Relaxed structures: amorphous Y59Hf25Zr16 oxide

A learned potential made each cell by melting and quenching, and DFT then relaxed it at 0 K.

A cell of the glass, with its volume free (Hf9O63Y22Zr6), relaxed in r2SCAN+rVV10:
100
Lattice="11.0117 0 0 0 11.0117 0 0 0 11.0117" pbc="T T T"
Zr 10.837 3.995 0.045
O 3.241 0.525 0.093
O 1.643 4.994 0.094
O 5.886 3.981 0.234
O 9.116 2.581 0.514
O 8 5.497 0.51
O 9.701 7.79 0.487
Hf 5.998 6.004 0.713
O 0.745 10.723 0.867
O 8.61 10.681 0.979
O 5.761 1.391 1.185
Hf 1.953 1.478 1.374
Hf 6.637 9.751 1.41
O 3.213 3.132 1.464
O 1.222 7.297 1.84
O 6.602 7.727 1.847
O 10.595 4.586 1.897
Y 2.836 5.436 1.932
Y 2.705 9.25 1.896
Hf 5.211 3.162 2.026
Y 10.205 9.508 2.049
O 4.784 9.749 2.067
Y 9.166 6.347 2.253
O 5.076 5.26 2.415
Y 8.427 1.561 2.506
O 2.798 0.519 2.993
O 0.945 2.386 3.05
O 6.89 2.993 3.088
O 6.995 10.841 3.148
O 3.439 7.322 3.173
O 9.035 8.27 3.428
O 9.689 0.083 3.622
O 0.95 9.391 3.592
Y 4.882 0.222 3.695
O 7.66 5.756 3.661
O 4.471 2.464 3.848
Y 5.662 7.072 3.878
Hf 10.97 3.968 3.988
O 9.159 3.13 4.108
O 2.191 4.467 4.073
O 10.656 5.988 4.06
Y 1.424 7.331 4.108
Hf 2.568 2.25 4.399
Hf 7.394 4.057 4.753
O 5.228 9.253 4.856
Y 7.617 9.692 4.951
Zr 0.056 10.638 5.028
O 5.569 5.287 5.376
Y 9.203 7.042 5.375
O 1.401 1.022 5.476
O 7.129 7.635 5.6
O 4.116 0.523 5.781
Y 3.492 5.019 5.945
O 2.592 6.959 5.929
O 0.093 3.668 5.995
O 9.467 9.273 5.982
O 6.757 2.713 6.222
O 8.416 5.122 6.226
O 3.017 2.946 6.367
O 0.877 9.386 6.489
O 10.063 0.664 6.613
Zr 4.608 9.8 6.718
O 6.711 10.702 6.838
O 10.822 6.727 6.913
Y 4.874 2.017 7.248
Y 6.511 6.19 7.23
Y 0.847 2.084 7.342
Y 8.211 1.523 7.413
Hf 1.495 7.681 7.441
Y 10.116 4.788 7.7
O 5.604 8.235 7.765
O 3.113 8.954 7.924
Zr 10.207 9.779 7.86
O 4.431 5.358 8.071
O 4.451 0.103 8.518
O 8.721 8.261 8.52
O 1.273 3.915 8.598
O 0.515 0.344 8.788
O 9.529 2.808 8.756
O 7.909 5.309 8.77
Y 7 9.609 8.808
O 2.218 6.507 8.937
O 8.806 10.903 8.906
O 6.584 1.884 9.068
O 0.503 8.696 9.066
O 3.936 2.688 9.307
Y 4.202 7.518 9.378
Zr 2.97 4.485 9.48
Y 2.277 10.318 9.521
O 10.312 5.646 9.863
Zr 8.585 6.87 9.996
Y 7.671 3.539 10.109
O 6.494 7.349 10.152
Hf 5.027 1.133 10.303
Y 10.07 0.81 10.499
O 5.987 10.26 10.591
Y 0.894 7.185 10.702
O 2.782 8.597 10.801
O 0.756 2.259 10.954
O 4.093 5.955 10.966

A cell of the glass, with its volume free (Hf9O63Y22Zr6), relaxed in r2SCAN+rVV10:
100
Lattice="11.1427 0 0 0 11.1427 0 0 0 11.1427" pbc="T T T"
Hf 11.102 4.415 0.053
O 5.492 5.635 0.11
Hf 4.11 7.149 0.102
O 4.542 3.004 0.193
Y 7.72 5.674 0.203
O 11.035 9.036 0.391
O 0.382 6.444 0.556
Y 6.543 9.409 0.632
Y 4.291 1.035 0.784
O 1.922 1.738 0.76
Y 1.562 10.388 0.872
O 8.747 9.832 1.042
O 9.389 4.429 1.327
O 3.1 6.007 1.489
Zr 9.814 7.818 1.502
Hf 7.852 3.062 1.737
O 7.945 1.075 1.843
Y 4.603 4.395 1.848
O 0.856 3.972 1.887
O 5.021 8.054 1.905
O 7.805 7.442 2.074
O 5.578 10.796 2.174
O 6.902 4.894 2.273
O 0.128 0.314 2.515
Hf 1.539 6.647 2.5
O 2.845 0.254 2.632
O 1.808 8.624 2.608
Zr 9.359 10.929 2.61
Hf 1.71 2.187 2.697
O 5.96 2.602 2.726
O 10.631 6.591 2.986
O 3.174 3.421 3.237
Zr 6.233 6.987 3.302
O 9.939 9.088 3.312
Y 4.023 9.619 3.446
Y 10.423 4.301 3.455
Hf 6.45 0.848 3.59
O 8.644 3.012 3.677
O 4.878 5.518 3.866
O 0.437 2.57 4.182
O 8.138 11.054 4.24
O 2.064 6.062 4.346
Y 0.778 9.935 4.282
Y 6.795 4.064 4.456
O 5.826 8.547 4.552
O 7.309 6.212 4.937
O 5.14 11.119 4.876
Y 9.514 7.304 5.028
Zr 3.307 4.476 5.121
O 2.693 9.33 5.17
O 10.193 5.311 5.296
O 6.778 1.988 5.379
O 3.104 2.459 5.64
O 10.917 0.276 5.82
O 0.109 8.537 5.83
Y 8.85 1.282 5.933
O 5.248 4.112 5.991
Hf 6.149 9.854 6.174
Y 0.983 2.263 6.278
Y 2.033 7.558 6.298
O 1.559 4.344 6.63
Y 4.899 2.021 6.735
O 3.636 6.044 6.792
Y 5.856 6.174 6.829
O 7.75 10.746 6.963
O 9.09 6.878 7.111
O 9.883 2.86 7.212
O 6.232 8.259 7.348
Y 10.437 5.17 7.412
Y 0.435 10.272 7.655
O 5.173 10.909 7.669
O 1.524 1.081 8.009
O 0.974 6.405 8.08
O 2.117 8.983 8.153
O 3.956 3.491 8.322
Hf 2.546 4.945 8.36
O 6.716 2.212 8.458
Y 8.043 7.686 8.719
O 6.797 5.671 8.763
O 10.28 8.914 8.845
Zr 6.924 0.212 8.911
Y 8.933 2.833 9.288
Y 3.896 9.781 9.254
O 8.902 0.66 9.362
O 1.411 3.89 9.72
Y 5.6 3.882 9.681
O 9.746 4.899 9.674
O 3.083 6.337 9.711
O 7.706 9.627 9.743
Zr 1.346 1.717 9.944
Y 1.024 7.699 9.853
O 0.3 11.086 10.093
O 2.965 0.227 10.344
O 5.348 8.381 10.25
Hf 9.656 10.102 10.298
O 5.678 0 10.509
O 10.639 2.475 10.663
O 8.849 7.429 10.826
O 7.459 3.422 10.919
O 2.706 8.711 10.987

A cell of the glass, with its volume free (Hf10O65Y22Zr6), relaxed in r2SCAN+rVV10:
103
Lattice="11.1893 0 0 0 11.1893 0 0 0 11.1893" pbc="T T T"
O 10.113 0.216 0.107
O 7.184 0.759 0.055
Y 6.388 4.002 0.074
Y 7.82 7.041 0.131
Y 3.764 1.835 0.2
Y 3.499 7.113 0.156
O 3.583 9.294 0.15
O 10.802 8.709 0.536
O 10.702 2.54 0.822
O 5.774 7.862 0.838
O 1.897 0.343 0.904
O 1.451 6.603 1.097
O 4.736 0.137 1.311
O 8.025 2.973 1.318
O 4.386 5.487 1.341
O 9.986 6.255 1.269
O 5.139 2.842 1.665
Y 0.315 4.391 1.689
O 7.173 5.618 1.681
Y 6.694 1.206 2.136
Zr 3.155 10.158 2.05
Y 10.772 10.689 2.13
O 2.239 3.278 2.29
Hf 11.104 7.611 2.311
Hf 5.555 6.818 2.52
O 1.435 9.074 2.486
O 8.718 0.139 2.749
Hf 4.018 4.102 2.808
O 3.918 8.235 2.761
Zr 8.03 4.287 3.032
O 10.08 3.693 3.402
O 9.951 8.844 3.51
O 6.145 10.876 3.579
O 5.908 4.869 3.741
O 0.648 6.335 3.687
O 0.19 0.797 3.798
O 7.381 2.539 3.939
O 6.733 7.654 3.869
Y 7.854 9.565 3.898
O 3.445 5.766 3.987
O 3.156 11.069 3.968
Zr 2.451 7.588 4.215
Y 9.401 1.542 4.42
Y 1.864 2.014 4.457
O 3.857 3.077 4.556
O 8.556 5.386 4.6
O 1.088 8.904 4.995
Hf 4.917 10.429 5.001
Y 10.642 5.066 5.225
Y 6.733 6.031 5.509
O 3.851 8.788 5.478
O 9.058 10.587 5.539
Y 5.839 2.557 5.635
O 1.372 3.917 5.552
Hf 10.427 9.042 5.77
Zr 3.161 4.814 5.928
O 6.495 9.508 5.945
O 10.089 7.118 6.05
O 2.114 6.71 6.112
Y 2.234 10.276 6.21
O 10.094 2.325 6.32
O 4.517 0.577 6.372
O 4.732 6.175 6.57
O 1.828 1.231 6.75
O 7.3 1.295 6.681
O 6.84 4.136 6.812
O 4.323 3.454 7.02
O 0.312 10.017 7.112
Zr 7.702 10.6 7.356
O 9.773 4.839 7.522
O 7.2 6.96 7.466
Y 5.242 8.262 7.492
Y 10.961 0.836 7.649
Y 8.469 2.992 7.729
O 9.146 8.966 7.661
Zr 9.164 6.831 7.855
O 3.023 9.127 7.992
O 2.558 4.985 8.062
Hf 2.267 6.989 8.111
Y 3.534 1.84 8.165
Y 5.282 4.991 8.438
O 0.36 6.494 8.542
O 8.951 0.309 8.704
Y 0.536 4.182 8.681
O 6.298 9.82 8.657
O 4.117 6.927 9.156
O 10.552 2.309 9.322
O 0.81 10.966 9.507
O 3.867 0.231 9.695
O 2.065 2.439 9.843
O 7.879 3.142 9.792
O 9.454 7.288 9.822
Hf 2.487 9.932 9.773
O 4.795 3.18 9.89
O 6.659 5.721 10.034
O 1.762 7.963 9.975
Y 9.627 9.682 9.981
O 0.34 4.848 10.659
Hf 0.123 6.842 10.654
Hf 0.621 1.412 10.8
Y 5.94 10.092 10.859
Hf 8.855 1.891 10.969
O 7.895 9.212 11.098

A cell of the glass, with its volume free (Hf9O63Y22Zr6), relaxed in r2SCAN+rVV10:
100
Lattice="11.0734 0 0 0 11.0734 0 0 0 11.0734" pbc="T T T"
O 0.373 7.384 0.043
O 1.43 3.147 0.141
O 3.554 5.112 0.098
Y 3.165 10.689 0.225
Y 8.711 3.078 0.387
Y 6.642 9.433 0.397
Y 4.262 7.108 0.532
Y 1.276 5.376 0.58
Y 9.251 7.11 0.726
O 10.206 1.073 0.789
O 10.066 4.949 0.825
O 6.416 3.201 0.897
O 9.956 9.318 0.872
O 7.414 0.335 1.14
O 4.173 1.465 1.158
O 4.651 9.321 1.257
Zr 0.809 8.549 1.75
O 2.396 7.146 1.863
Hf 6.046 1.437 1.968
O 7.866 8.655 2.048
Y 0.52 2.37 2.109
O 8.033 5.735 2.184
O 5.56 6.881 2.311
O 2.139 10.162 2.308
O 10.76 6.941 2.439
Y 9.254 10.729 2.495
O 9.297 3.067 2.566
Y 5.98 4.63 2.596
O 0.86 4.469 2.787
Hf 9.924 5.154 2.968
O 4.018 4.167 3.361
Zr 7.268 7.336 3.421
Y 4.429 9.284 3.399
O 10.897 9.461 3.397
O 5.22 0.288 3.457
O 6.575 2.67 3.534
O 10.667 1.018 3.682
Y 2.509 5.781 3.848
O 1.949 1.741 3.901
O 8.034 0.446 4.136
Hf 1.292 10.822 4.052
Y 4.07 2.116 4.163
Hf 8.614 2.347 4.446
O 9.038 6.751 4.372
O 6.525 5.684 4.623
O 6.296 8.663 4.669
O 9.885 4.141 4.784
O 3.93 7.44 4.798
O 1.424 7.468 4.8
O 3.106 10.21 4.87
Y 10.545 8.015 5.388
Y 0.644 3.017 5.637
O 2.019 4.685 5.71
O 0.819 9.845 5.825
Y 7.074 10.467 5.759
O 7.66 3.294 5.959
Y 8.363 5.402 6.041
Hf 5.404 6.674 6.024
Zr 2.632 8.584 6.117
O 9.758 1.714 6.159
O 4.538 1.895 6.197
O 8.989 9.532 6.375
O 4.757 5 6.886
O 7.068 7.024 7.012
O 1.324 1.467 7.117
O 9.886 6.629 7.146
Y 10.646 10.973 7.095
Y 5.864 3.187 7.21
O 7.371 1.133 7.31
O 4.1 7.493 7.395
O 1.496 7.619 7.512
O 10.961 3.747 7.593
Y 2.589 5.44 7.626
O 3.265 9.938 7.728
Y 3.314 1.021 7.797
O 6.34 9.756 7.788
Zr 9.029 2.588 7.97
O 8.304 4.462 8.14
Y 8.347 8.332 8.223
O 2.658 3.497 8.646
Hf 10.1 5.409 8.788
Hf 4.734 8.874 8.75
O 10.631 9.332 8.76
O 10.478 1.089 8.945
O 5.187 2.025 8.979
Zr 6.71 0.524 9.088
Hf 0.911 2.592 9.232
O 0.972 5.861 9.306
Hf 1.153 8.164 9.427
O 7.98 1.964 9.678
O 8.994 6.818 9.71
O 2.41 1.166 9.834
O 10.126 3.509 9.781
O 8.182 10.121 9.816
O 3.114 8.323 10.028
O 5.109 10.556 9.997
O 5.891 7.85 10.114
Zr 10.234 10.635 10.429
Y 3.809 3.007 10.627
O 1.106 9.86 10.835

A cell of the glass, with its volume free (Hf9O63Y22Zr6), relaxed in r2SCAN+rVV10:
100
Lattice="11.1073 0 0 0 11.1073 0 0 0 11.1073" pbc="T T T"
Y 9.365 4.59 0.057
Hf 5.441 8.826 0.118
O 0.557 3.912 0.324
O 2.046 1.35 0.595
Y 3.701 4.812 0.557
O 2.021 6.334 0.761
O 1.162 9.258 0.782
O 5.139 3.03 0.903
O 3.821 9.69 0.918
O 8.255 3.002 1.11
Hf 10.554 10.279 1.066
O 6.257 10.811 1.112
Y 4.491 0.951 1.164
O 10.399 6.27 1.231
O 8.669 0.077 1.614
O 6.77 8.329 1.617
Zr 6.616 3.828 2.003
Hf 0.795 5.095 2.096
Y 2.567 8.21 2.137
O 2.505 3.833 2.385
O 4.861 5.233 2.441
O 9.765 9.106 2.517
Zr 1.608 1.845 2.744
O 7.6 5.511 2.653
Hf 7.421 9.995 2.735
O 0.159 0.321 2.778
Y 9.18 1.925 2.85
O 11.082 3.21 2.813
Y 9.234 7 3.01
O 3.458 1.194 3.124
Y 5.967 7.026 3.304
O 6.932 2.546 3.439
O 2.075 6.297 3.353
O 4.275 8.562 3.481
O 10.753 5.515 3.794
O 1.564 9.108 3.926
O 7.608 8.396 4.049
Zr 3.496 4.763 4.065
O 6.173 10.977 4.147
O 8.896 11.09 4.261
Zr 10.826 10.003 4.37
O 9.155 3.29 4.603
O 1.278 2.175 4.785
O 4.832 3.522 4.88
O 4.452 6.31 4.937
O 10.249 8.091 4.902
Y 4.438 1.342 5.13
Hf 10.974 3.743 5.057
Y 0.883 6.734 5.243
Hf 3.32 9.133 5.162
Y 7.152 3.874 5.294
O 7.229 6.135 5.33
O 1.995 4.703 5.613
Hf 7.426 0.2 5.663
O 2.994 10.955 5.786
Y 8.532 7.773 6.212
O 0.03 10.701 6.234
O 2.081 8.112 6.337
O 7.752 2.052 6.441
O 10.548 5.394 6.454
Zr 5.625 6.463 6.563
O 4.719 8.463 6.578
O 7.699 9.701 6.693
O 5.717 0.465 6.918
Y 1.486 1.328 6.871
O 10.641 2.801 6.92
O 3.538 2.257 7.087
O 6.218 4.528 7.312
Y 3.06 4.316 7.713
O 4.272 6.105 8.007
O 6.875 7.321 8.034
O 9.695 8.137 7.967
Y 5.895 9.641 8.009
Zr 8.898 2.137 8.091
Y 2.948 7.756 8.227
Hf 11.073 4.744 8.278
Y 10.738 9.951 8.344
O 9.101 0.311 8.635
Y 5.184 2.038 8.626
O 1.566 5.958 8.581
O 1.405 3.256 8.691
O 1.155 0.563 8.993
O 1.382 8.865 9.231
O 7.286 2.144 9.38
O 9.974 3.293 9.436
Y 5.935 5.436 9.402
O 4.252 9.084 9.415
O 4.298 3.951 9.601
O 10.148 5.991 9.567
Y 8.448 7.674 9.674
O 4.442 0.655 10.026
O 6.981 9.471 9.967
Hf 0.686 2.171 10.348
Y 2.587 10.428 10.285
O 7.663 5.763 10.579
Y 0.521 7.318 10.566
O 9.886 9.135 10.597
Y 7.911 0.42 10.693
O 4.907 6.813 10.997
O 10.365 0.932 11.071

A cell of the glass, with its volume free (Hf10O65Y22Zr6), relaxed in r2SCAN+rVV10:
103
Lattice="11.1266 0 0 0 11.1266 0 0 0 11.1266" pbc="T T T"
Zr 0.682 7.135 0.1
O 7.59 10.135 0.192
O 3.588 2.622 0.343
O 6.396 7.236 0.303
O 9.741 7.692 0.325
O 4.743 10.242 0.312
O 5.913 1.384 0.438
O 10.259 11.1 0.446
O 0.234 2.373 0.496
O 2.551 7.825 0.656
O 2.196 10.753 0.745
O 8.502 2.149 0.832
Zr 4.392 6.666 0.779
Zr 3.987 0.801 1.366
Hf 6.694 2.962 1.469
O 0.838 4.926 1.461
Hf 0.664 0.717 1.637
Y 6.204 9.114 1.64
Y 10.006 3.617 1.786
O 5.526 4.774 1.846
O 8.916 5.688 1.83
Y 8.619 0.187 1.934
O 0.466 7.602 2.166
O 2.264 1.798 2.317
Y 3.535 3.773 2.39
Hf 9.484 7.719 2.43
O 4.508 7.933 2.498
Y 2.465 9.156 2.504
O 5.132 2.175 2.748
O 10.232 1.48 2.923
O 2.955 5.887 2.872
O 9.627 9.615 2.892
O 7.868 3.282 3.077
O 3.878 10.89 3.138
Hf 0.948 5.922 3.229
O 7.488 7.781 3.204
Y 7.188 5.478 3.279
O 6.857 10.486 3.321
O 1.06 10.676 3.307
O 10.548 4.249 3.791
O 10.211 6.988 4.209
O 2.614 3.408 4.286
Hf 3.91 6.993 4.402
O 2.01 7.919 4.449
Y 2.385 1.074 4.479
O 5.456 5.765 4.464
Y 5.861 0.972 4.578
Y 9.407 2.404 4.824
Y 10.799 9.888 4.909
Hf 6.825 8.928 4.966
O 4.77 8.625 5.149
O 1.087 5.51 5.213
O 8.015 5.067 5.339
Hf 9.982 5.319 5.425
O 7.602 1.669 5.633
O 8.657 9.381 5.658
O 4.111 0.823 5.91
O 10.289 0.689 5.984
O 1.611 10.654 6.016
Hf 2.549 4.224 6.073
O 6.296 10.466 6.139
O 3.598 6.073 6.253
O 4.52 3.502 6.453
Y 5.98 5.219 6.481
O 1.891 2.291 6.572
O 10.173 3.663 6.609
Y 1.282 7.37 6.593
O 6.938 7.513 6.558
Y 4.018 9.892 6.824
O 10.786 8.765 6.864
Y 8.289 0.111 7.096
O 10.244 6.261 7.209
Zr 8.919 7.926 7.25
Zr 0.775 0.744 7.484
O 1.518 5.236 7.584
Zr 3.778 1.93 7.669
O 2.843 8.245 7.895
O 2.64 0.261 8.418
Hf 10.867 4.546 8.364
O 8.212 9.379 8.465
O 5.463 5.599 8.601
O 10.439 0.15 8.722
O 3.209 3.586 8.769
Y 3.27 6.054 8.762
O 5.246 9.875 8.792
O 0.433 2.69 8.862
O 8.253 6.881 8.942
O 5.254 1.642 8.962
Y 6.234 7.813 9.042
O 7.869 0.94 9.137
O 0.925 5.639 9.898
Hf 6.275 0.104 10
Y 5.065 3.613 10.021
O 9.651 4.253 9.972
O 0.714 8.701 10.016
Y 2.954 9.441 10.012
Y 9.722 1.878 10.068
O 4.264 7.584 10.051
Y 9.757 9.591 10.106
Y 1.742 3.61 10.646
Y 8.25 5.817 10.791
O 6.946 4.084 10.929
O 3.522 5.141 10.961
